Relaxed point defects in BiInO4 (Cmmm)

Each is one defect in a periodic cell, named by the atoms that it adds and removes. Nearby atoms may have rearranged, and its site needn't be the most stable one. Unless it was free, the lattice is the bulk crystal's, which may come from another functional.

One interstitial Li atom (Bi12In12LiO48), relaxed in r2SCAN with the lattice free:
73
Lattice="-6.8392 -7.0868 0 -6.8192 7.0674 0 0 0 -10.0497" pbc="T T T"
Bi -10.177 -3.454 -10.014
O -8.129 -3.496 -10.032
O -8.925 -0.079 -10.032
Bi -6.877 -0.121 -10.014
Bi -13.635 -0.018 -10.038
O -2.048 -0.039 -10.031
Bi -10.238 3.51 -10.038
O -8.167 3.551 -10.031
O -6.833 -5.755 -8.365
In -6.794 -3.585 -8.35
O -3.446 -2.179 -8.39
In -10.26 0.01 -8.35
In -3.418 0.014 -8.387
O -6.844 1.304 -8.39
O -10.221 2.18 -8.365
O -3.371 2.208 -8.39
In -6.796 3.498 -8.387
O -6.769 5.691 -8.39
O -10.275 -2.176 -8.34
O -6.779 -1.399 -8.34
O -5.469 -3.557 -6.682
O -8.169 -3.537 -6.695
Bi -3.4 -3.52 -6.697
O -11.585 -0.017 -6.682
O -8.885 -0.038 -6.695
Bi -6.818 -0.005 -6.681
O -4.747 0.019 -6.708
O -2.065 -0.032 -6.708
O -8.15 3.544 -6.708
O -5.467 3.493 -6.708
Bi -3.397 3.517 -6.681
Bi -6.815 7.032 -6.697
O -6.837 -5.74 -5.041
In -6.834 -3.549 -5.022
O -10.263 -2.218 -5.006
O -3.434 -2.192 -5.01
O -6.791 -1.357 -5.006
In -10.22 -0.026 -5.022
In -3.416 -0.011 -5.027
O -6.813 1.343 -5.014
O -10.217 2.165 -5.041
O -3.402 2.169 -5.014
In -6.799 3.523 -5.027
O -6.781 5.704 -5.01
Bi -13.625 0.006 -3.366
O -2.033 -0.016 -3.384
Bi -10.249 3.487 -3.366
O -8.182 3.528 -3.384
O -8.179 -3.568 -3.338
O -5.491 -3.578 -3.349
O -11.563 0.003 -3.349
O -8.875 -0.007 -3.338
Bi -6.807 -0.002 -3.339
O -4.728 0.048 -3.301
O -5.486 3.464 -3.301
Bi -3.408 3.514 -3.339
O -6.848 -5.741 -1.667
In -6.818 -3.568 -1.677
O -10.239 -2.194 -1.677
O -3.402 -2.232 -1.681
O -6.815 -1.38 -1.677
In -3.279 -0.102 -1.694
In -10.236 -0.007 -1.677
O -10.206 2.166 -1.667
In -6.936 3.614 -1.694
O -6.813 5.744 -1.681
O -6.818 1.346 -1.624
O -3.397 2.166 -1.624
Li -5.107 1.756 -0.993
O -4.77 0.118 -0.062
O -5.445 3.394 -0.062
O -5.48 -3.56 0
O -11.574 -0.014 0
